Relaxed structures from a DFT study of Ru substituting for Al at the Σ3 (112)[1-10] symmetric tilt grain boundary in CsCl-type RuAl

They can include metastable forms and reference structures, such as a clean host or a free molecule. Learned potentials proposed many of the starting structures, and made any amorphous part.

A bicrystal and its third vector (Al87Ru89), relaxed in r2SCAN:
176
Lattice="8.4373 5.1668 0.0001 -8.4373 5.1668 0 0 0.0002 27.0863" pbc="T T T"
Al 1.055 0.952 0
Ru -3.164 3.515 0
Ru 1.054 3.515 0
Ru 5.273 3.519 0
Al -3.164 6.119 0
Al 1.054 6.119 0
Al 5.272 6.119 0
Ru 1.054 8.686 0
Ru -5.273 5.132 1.256
Ru -1.055 5.132 1.254
Ru 3.163 5.132 1.256
Ru 7.382 5.131 1.256
Al -1.055 2.57 1.363
Al 3.163 2.57 1.362
Al -1.055 7.735 1.362
Al 3.164 7.737 1.362
Ru 1.054 1.678 2.457
Al -3.163 4.268 2.517
Al 1.054 4.268 2.517
Al 5.272 4.268 2.519
Ru -3.166 6.847 2.456
Ru 1.056 6.847 2.456
Ru 5.273 6.845 2.457
Al 1.055 9.435 2.519
Al -1.055 0.876 3.747
Ru -5.273 3.453 3.737
Ru -1.055 3.454 3.737
Ru 3.163 3.453 3.737
Al -5.274 6.042 3.747
Al -1.055 6.04 3.737
Al 3.164 6.042 3.747
Ru -1.055 8.621 3.737
Al -3.163 2.572 4.923
Al 1.053 2.572 4.923
Ru -7.383 5.163 4.933
Ru -3.163 5.164 4.93
Ru 1.053 5.164 4.93
Ru 5.273 5.163 4.933
Al -3.167 7.739 4.922
Al 1.057 7.739 4.922
Ru -1.055 1.733 6.169
Al -5.27 4.323 6.168
Al -1.055 4.316 6.171
Al 3.161 4.323 6.168
Ru -5.277 6.904 6.17
Ru -1.055 6.898 6.155
Ru 3.167 6.904 6.17
Al -1.055 9.485 6.17
Al 1.052 0.851 7.372
Ru -3.167 3.433 7.37
Ru 1.057 3.433 7.37
Ru 5.267 3.436 7.365
Al -3.163 6.018 7.365
Al 1.053 6.018 7.365
Al 5.275 6.018 7.372
Ru 1.06 8.603 7.365
Al -1.055 2.595 8.614
Al 3.167 2.599 8.619
Ru -5.269 5.175 8.602
Ru -1.055 5.17 8.602
Ru 3.159 5.175 8.602
Ru 7.382 5.162 8.601
Al -1.055 7.753 8.572
Al 3.16 7.766 8.619
Ru 1.06 1.723 9.808
Al -3.16 4.3 9.792
Al 1.05 4.3 9.792
Al 5.27 4.303 9.791
Ru -3.152 6.894 9.802
Ru 1.042 6.894 9.802
Ru 5.267 6.889 9.808
Al 1.057 9.47 9.791
Al -1.055 0.91 10.992
Al -1.055 6.045 11.019
Al -5.268 6.083 11.017
Al 3.158 6.083 11.017
Ru -5.271 3.509 11.085
Ru -1.055 3.489 11.094
Ru 3.161 3.509 11.085
Ru -1.055 8.635 11.065
Al -3.168 2.607 12.18
Al 1.058 2.607 12.18
Al -3.188 7.774 12.18
Al 1.078 7.774 12.18
Ru -7.454 5.202 12.272
Ru -3.167 5.214 12.283
Ru 1.057 5.214 12.283
Ru 5.344 5.202 12.272
Ru -1.055 1.634 13.543
Al -5.303 4.239 13.543
Al -1.055 4.246 13.543
Al 3.193 4.239 13.543
Ru -5.309 6.817 13.543
Ru 3.199 6.817 13.543
Ru -1.055 6.889 13.543
Ru -1.055 9.373 13.543
Ru -7.454 5.203 14.813
Ru -3.167 5.215 14.802
Ru 1.057 5.215 14.802
Ru 5.344 5.203 14.813
Al -3.168 2.608 14.905
Al 1.058 2.608 14.905
Al -3.188 7.775 14.905
Al 1.078 7.775 14.905
Ru -5.271 3.509 16
Ru -1.055 3.489 15.991
Ru 3.161 3.509 16
Ru -1.055 8.635 16.021
Al -1.055 0.911 16.093
Al -1.055 6.045 16.067
Al -5.268 6.083 16.068
Al 3.158 6.083 16.068
Ru 1.06 1.723 17.278
Al -3.16 4.301 17.293
Al 1.05 4.301 17.293
Al 5.27 4.303 17.294
Ru -3.152 6.895 17.283
Ru 1.042 6.895 17.283
Ru 5.267 6.89 17.278
Al 1.057 9.47 17.294
Al -1.055 2.595 18.471
Al 3.167 2.599 18.466
Ru -5.269 5.176 18.483
Ru -1.055 5.17 18.483
Ru 3.159 5.176 18.483
Ru 7.382 5.163 18.484
Al -1.055 7.753 18.514
Al 3.16 7.766 18.466
Al 1.052 0.851 19.713
Ru -3.167 3.434 19.715
Ru 1.057 3.434 19.715
Ru 5.267 3.436 19.72
Al -3.163 6.019 19.721
Al 1.053 6.019 19.721
Al 5.275 6.018 19.713
Ru 1.06 8.603 19.72
Ru -1.055 1.733 20.916
Al -5.27 4.323 20.917
Al -1.055 4.317 20.915
Al 3.16 4.323 20.917
Ru -5.277 6.905 20.915
Ru -1.055 6.898 20.93
Ru 3.167 6.905 20.915
Al -1.055 9.485 20.916
Al -3.163 2.572 22.163
Al 1.053 2.572 22.163
Ru -7.383 5.163 22.152
Ru -3.163 5.164 22.156
Ru 1.053 5.164 22.156
Ru 5.273 5.163 22.152
Al -3.167 7.739 22.163
Al 1.057 7.739 22.163
Al -1.055 0.877 23.339
Ru -5.273 3.453 23.349
Ru -1.055 3.454 23.349
Ru 3.163 3.453 23.349
Al -5.274 6.042 23.339
Al -1.055 6.04 23.348
Al 3.164 6.042 23.339
Ru -1.055 8.621 23.349
Ru 1.054 1.679 24.629
Al -3.163 4.269 24.569
Al 1.054 4.269 24.569
Al 5.272 4.268 24.567
Ru -3.166 6.847 24.63
Ru 1.056 6.847 24.63
Ru 5.273 6.845 24.629
Al 1.055 9.435 24.567
Al -1.055 2.57 25.722
Al 3.163 2.571 25.724
Al -1.055 7.735 25.724
Al 3.165 7.737 25.724
Ru -5.273 5.133 25.83
Ru -1.055 5.132 25.831
Ru 3.163 5.133 25.83
Ru 7.382 5.131 25.83

A bicrystal and its third vector (Al43Ru45), relaxed in r2SCAN:
88
Lattice="4.2186 5.1668 0.0001 -4.2186 5.1668 0.0002 0 0.0008 27.1031" pbc="T T T"
Ru 1.057 3.518 0.001
Al -3.161 6.121 0.001
Al 1.052 6.121 0.001
Ru 1.053 8.685 0.001
Ru -1.055 5.133 1.257
Ru 3.164 5.133 1.258
Al -1.055 2.57 1.362
Al -1.055 7.737 1.365
Ru 1.054 1.681 2.459
Al -3.164 4.269 2.518
Al 1.055 4.269 2.518
Ru 1.056 6.848 2.459
Ru -1.055 3.454 3.737
Al -1.055 6.039 3.74
Al 3.164 6.043 3.749
Ru -1.055 8.621 3.74
Al 1.052 2.573 4.925
Ru -3.164 5.164 4.932
Ru 1.055 5.164 4.933
Al 1.057 7.739 4.925
Ru -1.055 1.733 6.172
Al -1.055 4.317 6.168
Al 3.164 4.319 6.174
Ru -1.055 6.899 6.159
Ru 1.051 3.431 7.37
Al -3.166 6.015 7.373
Al 1.056 6.015 7.373
Ru 1.058 8.598 7.37
Al -1.055 2.59 8.622
Ru -1.055 5.162 8.601
Ru 3.164 5.16 8.607
Al -1.055 7.747 8.581
Ru 1.066 1.727 9.812
Al -3.166 4.303 9.797
Al 1.057 4.303 9.797
Ru 1.043 6.894 9.812
Al -1.055 6.059 11.008
Al 3.164 6.082 11.001
Ru -1.055 3.512 11.097
Ru -1.055 8.639 11.08
Al 1.036 2.606 12.189
Al 1.073 7.773 12.189
Ru -3.225 5.202 12.286
Ru 1.116 5.202 12.286
Ru -1.055 1.644 13.553
Ru 3.164 4.22 13.553
Al -1.055 4.266 13.553
Ru -1.055 6.865 13.553
Ru -3.225 5.202 14.82
Ru 1.115 5.202 14.82
Al 1.036 2.606 14.917
Al 1.073 7.773 14.917
Ru -1.055 3.512 16.009
Ru -1.055 8.639 16.026
Al -1.055 6.059 16.098
Al 3.164 6.082 16.105
Ru 1.066 1.727 17.293
Al -3.167 4.303 17.308
Al 1.057 4.303 17.309
Ru 1.043 6.894 17.293
Al -1.055 2.59 18.484
Ru -1.055 5.161 18.505
Ru 3.164 5.16 18.499
Al -1.055 7.746 18.525
Ru 1.051 3.431 19.736
Al -3.166 6.015 19.733
Al 1.056 6.015 19.733
Ru 1.058 8.598 19.736
Ru -1.055 1.732 20.933
Al -1.055 4.317 20.937
Al 3.164 4.319 20.932
Ru -1.055 6.899 20.947
Al 1.052 2.572 22.181
Ru -3.164 5.163 22.173
Ru 1.055 5.163 22.173
Al 1.057 7.739 22.181
Ru -1.055 3.453 23.369
Al -1.055 6.038 23.366
Al 3.164 6.042 23.357
Ru -1.055 8.62 23.366
Ru 1.054 1.681 24.646
Al -3.164 4.269 24.587
Al 1.054 4.269 24.587
Ru 1.055 6.848 24.646
Al -1.055 2.569 25.743
Al -1.055 7.736 25.741
Ru -1.055 5.132 25.848
Ru 3.164 5.132 25.848

A bicrystal and its third vector (Al21Ru23), relaxed in r2SCAN:
44
Lattice="4.2186 0 0 0 5.1668 0.0015 0 0.0077 27.1332" pbc="T T T"
Al 1.055 0.952 0.002
Ru 3.164 5.144 1.26
Al 3.164 2.581 1.36
Ru 1.055 1.693 2.46
Al 1.055 4.281 2.513
Al 3.164 0.884 3.742
Ru 3.164 3.465 3.737
Ru 1.055 0.006 4.931
Al 1.055 2.583 4.927
Ru 3.164 1.733 6.164
Al 3.164 4.321 6.17
Al 1.055 0.858 7.38
Ru 1.055 3.438 7.371
Al 3.164 2.583 8.587
Ru 3.164 5.161 8.608
Ru 1.055 1.749 9.829
Al 1.055 4.321 9.797
Al 3.164 0.916 10.988
Ru 3.164 3.508 11.095
Al 1.054 2.634 12.196
Ru 1.055 0.043 12.308
Ru 3.164 1.699 13.567
Ru 3.165 4.255 13.565
Ru 1.055 0.042 14.823
Al 1.055 2.633 14.937
Ru 3.165 3.506 16.037
Al 3.164 0.913 16.146
Ru 1.055 1.746 17.304
Al 1.055 4.318 17.336
Al 3.164 2.578 18.545
Ru 3.165 5.156 18.528
Al 1.055 0.852 19.752
Ru 1.055 3.431 19.761
Ru 3.164 1.726 20.97
Al 3.164 4.314 20.962
Al 1.055 2.577 22.206
Ru 1.055 5.167 22.199
Al 3.164 0.876 23.392
Ru 3.164 3.457 23.395
Al 1.055 4.276 24.614
Ru 1.055 1.688 24.673
Al 3.164 2.575 25.773
Ru 3.164 5.137 25.876
Ru 1.055 3.525 27.131
